Relaxed structures from a DFT study of gaseous SiO(OH); name: hydroxooxosilicon

They can include metastable forms and fragments. An ion may have rearranged or come apart. Learned potentials proposed many of the starting structures.

The neutral form of SiO(OH) (1 H, 2 O and 1 Si atoms, doublet), relaxed in ωB97X-D3(BJ):
4
pbc="F F F"
Si 0.008 -0.257 0.829
O 1.459 0.194 0.961
O -0.934 -0.16 -0.5
H -0.532 0.222 -1.29

The cation of SiO(OH) (1 H, 2 O and 1 Si atoms, charge +1, singlet), relaxed in ωB97X-D3(BJ):
4
pbc="F F F"
Si 0.549 -0.09 0.223
O 1.978 -0.291 0.588
O -0.947 0.102 -0.05
H -1.581 0.279 -0.761

The anion of SiO(OH) (1 H, 2 O and 1 Si atoms, charge -1, singlet), relaxed in ωB97X-D3(BJ):
4
pbc="F F F"
Si -0.226 -0.369 0.912
O 1.251 0.141 0.92
O -0.87 -0.091 -0.664
H -0.154 0.319 -1.168
